Relaxed structures: Fm-3m RbBr(100) on Fm-3m KI(100)

1 cell of RbBr(100) on 1 of KI(100), with [01-1] along [011]; the film is strained by +2.3% and +2.3% in the plane and −0.2% along its normal. The learned potential PET-MAD placed the film on the substrate, for up to three pairs of terminations. DFT then relaxed up to 6 Å on each side of the interface, with the rest of the substrate held and the rest of the film rigid, and the same atoms of each slab alone.

The interface (6 Br, 6 I, 6 K and 6 Rb atoms), relaxed in r2SCAN+rVV10:
24
Lattice="4.9589 0 0 0 4.9589 0 0 0 51.2" pbc="T T F"
I 0.001 0.001 6.536
K 2.482 2.482 6.571
K 0.012 0.009 10.043
I 2.476 2.48 10.059
I 0 0 13.556
K 2.479 2.479 13.556
K 0 0 17.062
I 2.479 2.479 17.062
K 2.486 2.455 20.548
I 0.008 4.936 20.575
I 2.485 2.434 24.009
K 0.007 4.906 24.136
Br 4.958 4.92 27.491
Rb 2.481 2.441 27.589
Br 2.5 2.381 30.984
Rb 0.02 4.855 30.97
Rb 2.494 2.359 34.407
Br 0.015 4.838 34.407
Br 2.494 2.359 37.828
Rb 0.015 4.838 37.828
Rb 2.506 2.368 41.259
Br 0.009 4.838 41.252
Br 2.493 2.358 44.664
Rb 0.015 4.838 44.663

The slab of Fm-3m KI(100) alone (6 I and 6 K atoms), relaxed in r2SCAN+rVV10:
12
Lattice="4.9589 0 0 0 4.9589 0 0 0 30.72" pbc="T T F"
I 0.001 0.001 6.588
K 2.482 2.482 6.622
K 0.012 0.009 10.094
I 2.476 2.48 10.11
I 0 0 13.608
K 2.479 2.479 13.608
K 0 0 17.114
I 2.479 2.479 17.114
K 2.484 2.471 20.624
I 0.003 4.949 20.604
I 2.479 2.454 24.132
K 0.003 4.929 24.083

The strained slab of Fm-3m RbBr(100) alone (6 Br and 6 Rb atoms), relaxed in r2SCAN+rVV10:
12
Lattice="4.9589 0 0 0 4.9589 0 0 0 30.24" pbc="T T F"
Rb 2.5 2.357 6.58
Br 0.015 4.845 6.571
Br 2.499 2.357 9.983
Rb 0.024 4.829 9.975
Rb 2.494 2.359 13.413
Br 0.015 4.838 13.413
Br 2.494 2.359 16.833
Rb 0.015 4.838 16.833
Rb 2.506 2.368 20.265
Br 0.009 4.838 20.257
Br 2.493 2.358 23.669
Rb 0.015 4.838 23.668
